Relaxed structures from a DFT study of GaN (P63mc); wurtzite structure, under a constant hydrostatic pressure of 8 GPa, in tension along [2-1-10]

They can include metastable forms, forms that only their symmetry keeps from distorting, and reference structures, such as a clean host or a free molecule. Many lattices were held, and may come from another functional.

The crystal (GaN), relaxed in r2SCAN with its tensile strain held at 1% and its other strains free, under a hydrostatic pressure of 8 GPa:
{"group": "Cmc2_1", "cell": {"a": 3.179, "b": 5.431, "c": 5.117}, "sites": [["Ga", "4a", 0, 0.3327, 0.5003], ["N", "4a", 0, 0.332, 0.1227]]}

The crystal (GaN), relaxed in r2SCAN with its tensile strain held at 2.5% and its other strains free, under a hydrostatic pressure of 8 GPa:
{"group": "Cmc2_1", "cell": {"a": 3.226, "b": 5.402, "c": 5.102}, "sites": [["Ga", "4a", 0, 0.1677, 0.001], ["N", "4a", 0, 0.1703, 0.622]]}

The crystal (GaN), relaxed in r2SCAN with its tensile strain held at 5% and its other strains free, under a hydrostatic pressure of 8 GPa:
{"group": "Cmc2_1", "cell": {"a": 3.305, "b": 5.35, "c": 5.078}, "sites": [["Ga", "4a", 0, 0.3317, 0.502], ["N", "4a", 0, 0.3257, 0.121]]}

The crystal (GaN), relaxed in r2SCAN with its tensile strain held at 7.5% and its other strains free, under a hydrostatic pressure of 8 GPa:
{"group": "Cmc2_1", "cell": {"a": 3.383, "b": 5.295, "c": 5.053}, "sites": [["Ga", "4a", 0, 0.331, 0.997], ["N", "4a", 0, 0.3216, 0.38]]}

The crystal (GaN), relaxed in r2SCAN with its tensile strain held at 10% and its other strains free, under a hydrostatic pressure of 8 GPa:
{"group": "Cmc2_1", "cell": {"a": 3.462, "b": 5.235, "c": 5.027}, "sites": [["Ga", "4a", 0, 0.33, 0.5039], ["N", "4a", 0, 0.3176, 0.1191]]}

The crystal (GaN), relaxed in r2SCAN with its tensile strain held at 12.5% and its other strains free, under a hydrostatic pressure of 8 GPa:
{"group": "Cmc2_1", "cell": {"a": 3.541, "b": 5.18, "c": 4.998}, "sites": [["Ga", "4a", 0, 0.3304, 0.9952], ["N", "4a", 0, 0.3125, 0.3818]]}

The crystal (GaN), relaxed in r2SCAN with its tensile strain held at 15% and its other strains free, under a hydrostatic pressure of 8 GPa:
{"group": "Cmc2_1", "cell": {"a": 3.619, "b": 5.116, "c": 4.966}, "sites": [["Ga", "4a", 0, 0.171, 0.0058], ["N", "4a", 0, 0.1914, 0.6172]]}

The crystal (GaN), relaxed in r2SCAN with its tensile strain held at 17.5% and its other strains free, under a hydrostatic pressure of 8 GPa:
{"group": "Cmc2_1", "cell": {"a": 3.698, "b": 5.049, "c": 4.934}, "sites": [["Ga", "4a", 0, 0.3286, 0.5068], ["N", "4a", 0, 0.3033, 0.1162]]}

The crystal (GaN), relaxed in r2SCAN with its tensile strain held at 20% and its other strains free, under a hydrostatic pressure of 8 GPa:
{"group": "Cmc2_1", "cell": {"a": 3.777, "b": 4.97, "c": 4.897}, "sites": [["Ga", "4a", 0, 0.1739, 0.0079], ["N", "4a", 0, 0.201, 0.6151]]}

The crystal (GaN), relaxed in r2SCAN with its tensile strain held at 25% and its other strains free, under a hydrostatic pressure of 8 GPa:
{"group": "Cmc2_1", "cell": {"a": 3.934, "b": 4.672, "c": 4.82}, "sites": [["Ga", "4a", 0, 0.1844, 0.0108], ["N", "4a", 0, 0.2185, 0.6122]]}

The crystal (GaN), relaxed in r2SCAN with its tensile strain held at 22.5% and its other strains free, under a hydrostatic pressure of 8 GPa:
{"group": "Cmc2_1", "cell": {"a": 3.855, "b": 4.865, "c": 4.862}, "sites": [["Ga", "4a", 0, 0.3239, 0.5089], ["N", "4a", 0, 0.2919, 0.1141]]}

The crystal (GaN), relaxed in r2SCAN with its tensile strain held at 24.37% and its other strains free, under a hydrostatic pressure of 8 GPa:
{"group": "Cmc2_1", "cell": {"a": 3.914, "b": 4.772, "c": 4.834}, "sites": [["Ga", "4a", 0, 0.3205, 0.9901], ["N", "4a", 0, 0.287, 0.3869]]}

The crystal (GaN), relaxed in r2SCAN with its tensile strain held at 23.75% and its other strains free, under a hydrostatic pressure of 8 GPa:
{"group": "Cmc2_1", "cell": {"a": 3.895, "b": 4.789, "c": 4.841}, "sites": [["Ga", "4a", 0, 0.3206, 0.5098], ["N", "4a", 0, 0.2879, 0.1132]]}

The crystal (GaN), relaxed in PBEsol with its tensile strain held at 1% and its other strains free, under a hydrostatic pressure of 8 GPa:
{"group": "Cmc2_1", "cell": {"a": 3.176, "b": 5.426, "c": 5.114}, "sites": [["Ga", "4a", 0, 0.1671, 0.0002], ["N", "4a", 0, 0.1681, 0.6228]]}

The crystal (GaN), relaxed in PBEsol with its tensile strain held at 2.5% and its other strains free, under a hydrostatic pressure of 8 GPa:
{"group": "Cmc2_1", "cell": {"a": 3.223, "b": 5.394, "c": 5.1}, "sites": [["Ga", "4a", 0, 0.3323, 0.5009], ["N", "4a", 0, 0.3296, 0.1221]]}

The crystal (GaN), relaxed in PBEsol with its tensile strain held at 5% and its other strains free, under a hydrostatic pressure of 8 GPa:
{"group": "Cmc2_1", "cell": {"a": 3.301, "b": 5.342, "c": 5.074}, "sites": [["Ga", "4a", 0, 0.3316, 0.502], ["N", "4a", 0, 0.3255, 0.121]]}

The crystal (GaN), relaxed in PBEsol with its tensile strain held at 7.5% and its other strains free, under a hydrostatic pressure of 8 GPa:
{"group": "Cmc2_1", "cell": {"a": 3.38, "b": 5.285, "c": 5.048}, "sites": [["Ga", "4a", 0, 0.3308, 0.5031], ["N", "4a", 0, 0.3213, 0.1199]]}

The crystal (GaN), relaxed in PBEsol with its tensile strain held at 10% and its other strains free, under a hydrostatic pressure of 8 GPa:
{"group": "Cmc2_1", "cell": {"a": 3.458, "b": 5.229, "c": 5.02}, "sites": [["Ga", "4a", 0, 0.3306, 0.5041], ["N", "4a", 0, 0.3166, 0.1189]]}

The crystal (GaN), relaxed in PBEsol with its tensile strain held at 12.5% and its other strains free, under a hydrostatic pressure of 8 GPa:
{"group": "Cmc2_1", "cell": {"a": 3.537, "b": 5.166, "c": 4.992}, "sites": [["Ga", "4a", 0, 0.33, 0.995], ["N", "4a", 0, 0.312, 0.382]]}

The crystal (GaN), relaxed in PBEsol with its tensile strain held at 15% and its other strains free, under a hydrostatic pressure of 8 GPa:
{"group": "Cmc2_1", "cell": {"a": 3.616, "b": 5.103, "c": 4.96}, "sites": [["Ga", "4a", 0, 0.3294, 0.994], ["N", "4a", 0, 0.3071, 0.383]]}

The crystal (GaN), relaxed in PBEsol with its tensile strain held at 17.5% and its other strains free, under a hydrostatic pressure of 8 GPa:
{"group": "Cmc2_1", "cell": {"a": 3.694, "b": 5.029, "c": 4.927}, "sites": [["Ga", "4a", 0, 0.3283, 0.993], ["N", "4a", 0, 0.3021, 0.384]]}

The crystal (GaN), relaxed in PBEsol with its tensile strain held at 22.5% and its other strains free, under a hydrostatic pressure of 8 GPa:
{"group": "Cmc2_1", "cell": {"a": 3.851, "b": 4.826, "c": 4.85}, "sites": [["Ga", "4a", 0, 0.3223, 0.9904], ["N", "4a", 0, 0.2894, 0.3866]]}

The crystal (GaN), relaxed in PBEsol with its tensile strain held at 20% and its other strains free, under a hydrostatic pressure of 8 GPa:
{"group": "Cmc2_1", "cell": {"a": 3.773, "b": 4.939, "c": 4.891}, "sites": [["Ga", "4a", 0, 0.3261, 0.9919], ["N", "4a", 0, 0.2961, 0.3851]]}

The crystal (GaN), relaxed in PBEsol with its tensile strain held at 23.75% and its other strains free, under a hydrostatic pressure of 8 GPa:
{"group": "Cmc2_1", "cell": {"a": 3.891, "b": 4.744, "c": 4.824}, "sites": [["Ga", "4a", 0, 0.319, 0.5106], ["N", "4a", 0, 0.2848, 0.1124]]}

The crystal (GaN), relaxed in PBEsol with its tensile strain held at 21.31% and its other strains free, under a hydrostatic pressure of 8 GPa:
{"group": "Cmc2_1", "cell": {"a": 3.814, "b": 4.883, "c": 4.867}, "sites": [["Ga", "4a", 0, 0.1755, 0.009], ["N", "4a", 0, 0.2073, 0.614]]}

The crystal (GaN), relaxed in RPBE with its tensile strain held at 1% and its other strains free, under a hydrostatic pressure of 8 GPa:
{"group": "Cmc2_1", "cell": {"a": 3.229, "b": 5.518, "c": 5.198}, "sites": [["Ga", "4a", 0, 0.167, 0.0003], ["N", "4a", 0, 0.1681, 0.6227]]}

The crystal (GaN), relaxed in RPBE with its tensile strain held at 2.5% and its other strains free, under a hydrostatic pressure of 8 GPa:
{"group": "Cmc2_1", "cell": {"a": 3.277, "b": 5.489, "c": 5.183}, "sites": [["Ga", "4a", 0, 0.1675, 0.001], ["N", "4a", 0, 0.1703, 0.622]]}

The crystal (GaN), relaxed in RPBE with its tensile strain held at 5% and its other strains free, under a hydrostatic pressure of 8 GPa:
{"group": "Cmc2_1", "cell": {"a": 3.357, "b": 5.438, "c": 5.16}, "sites": [["Ga", "4a", 0, 0.1681, 0.0019], ["N", "4a", 0, 0.174, 0.6211]]}

The crystal (GaN), relaxed in RPBE with its tensile strain held at 7.5% and its other strains free, under a hydrostatic pressure of 8 GPa:
{"group": "Cmc2_1", "cell": {"a": 3.437, "b": 5.386, "c": 5.134}, "sites": [["Ga", "4a", 0, 0.1689, 0.4971], ["N", "4a", 0, 0.1777, 0.8799]]}

The crystal (GaN), relaxed in RPBE with its tensile strain held at 10% and its other strains free, under a hydrostatic pressure of 8 GPa:
{"group": "Cmc2_1", "cell": {"a": 3.517, "b": 5.332, "c": 5.109}, "sites": [["Ga", "4a", 0, 0.1685, 0.0037], ["N", "4a", 0, 0.1824, 0.6193]]}

The crystal (GaN), relaxed in RPBE with its tensile strain held at 12.5% and its other strains free, under a hydrostatic pressure of 8 GPa:
{"group": "Cmc2_1", "cell": {"a": 3.597, "b": 5.276, "c": 5.082}, "sites": [["Ga", "4a", 0, 0.1687, 0.0045], ["N", "4a", 0, 0.1866, 0.6185]]}

The crystal (GaN), relaxed in RPBE with its tensile strain held at 15% and its other strains free, under a hydrostatic pressure of 8 GPa:
{"group": "Cmc2_1", "cell": {"a": 3.677, "b": 5.217, "c": 5.055}, "sites": [["Ga", "4a", 0, 0.1691, 0.0051], ["N", "4a", 0, 0.1908, 0.6179]]}

The crystal (GaN), relaxed in RPBE with its tensile strain held at 17.5% and its other strains free, under a hydrostatic pressure of 8 GPa:
{"group": "Cmc2_1", "cell": {"a": 3.757, "b": 5.152, "c": 5.026}, "sites": [["Ga", "4a", 0, 0.1697, 0.0059], ["N", "4a", 0, 0.1953, 0.6171]]}

The crystal (GaN), relaxed in RPBE with its tensile strain held at 20% and its other strains free, under a hydrostatic pressure of 8 GPa:
{"group": "Cmc2_1", "cell": {"a": 3.837, "b": 5.082, "c": 4.995}, "sites": [["Ga", "4a", 0, 0.1706, 0.0067], ["N", "4a", 0, 0.2, 0.6163]]}

The crystal (GaN), relaxed in RPBE with its tensile strain held at 25% and its other strains free, under a hydrostatic pressure of 8 GPa:
{"group": "Cmc2_1", "cell": {"a": 3.997, "b": 4.874, "c": 4.929}, "sites": [["Ga", "4a", 0, 0.1765, 0.4915], ["N", "4a", 0, 0.2118, 0.8855]]}

The crystal (GaN), relaxed in RPBE with its tensile strain held at 22.5% and its other strains free, under a hydrostatic pressure of 8 GPa:
{"group": "Cmc2_1", "cell": {"a": 3.917, "b": 4.986, "c": 4.964}, "sites": [["Ga", "4a", 0, 0.1727, 0.0074], ["N", "4a", 0, 0.2058, 0.6156]]}
